Relaxed crystal structures

CoNi (P-3m1), relaxed in r2SCAN:
{"group": "P-3m1", "cell": {"a": 2.463, "c": 12.127}, "sites": [["Co", "1a", 0, 0, 0], ["Co", "2d", "1/3", "2/3", 0.1669], ["Ni", "2d", "1/3", "2/3", 0.6666], ["Ni", "1b", 0, 0, 0.5]]}

CoNi (P-6m2), relaxed in r2SCAN:
{"group": "P-6m2", "cell": {"a": 2.465, "c": 12.087}, "sites": [["Co", "1a", 0, 0, 0], ["Co", "2h", "1/3", "2/3", 0.1663], ["Ni", "2g", 0, 0, 0.332], ["Ni", "1d", "1/3", "2/3", 0.5]]}

Co2Ni (Fd-3m), relaxed in r2SCAN:
{"group": "Fd-3m", "origin": 2, "cell": {"a": 6.477}, "sites": [["Ni", "8a", 0.125, 0.125, 0.125], ["Co", "16d", 0.5, 0.5, 0.5]]}

Co12Ni (R-3), relaxed in r2SCAN:
{"group": "R-3", "cell": {"a": 8.943, "c": 6.074}, "sites": [["Ni", "3a", 0, 0, 0], ["Co", "18f", 0.3073, 0.077, 0], ["Co", "18f", 0.3848, 0.8459, -0.0002]]}

CoNi (P-3m1), relaxed in PBEsol:
{"group": "P-3m1", "cell": {"a": 2.448, "c": 12.021}, "sites": [["Co", "1a", 0, 0, 0], ["Co", "2d", "1/3", "2/3", 0.1662], ["Ni", "2d", "1/3", "2/3", 0.6676], ["Ni", "1b", 0, 0, 0.5]]}

CoNi (R-3m), relaxed in r2SCAN:
{"group": "R-3m", "cell": {"a": 2.467, "c": 48.451}, "sites": [["Co", "6c", 0, 0, 0.3123], ["Co", "6c", 0, 0, 0.0627], ["Ni", "6c", 0, 0, 0.4377], ["Ni", "6c", 0, 0, 0.1873]]}
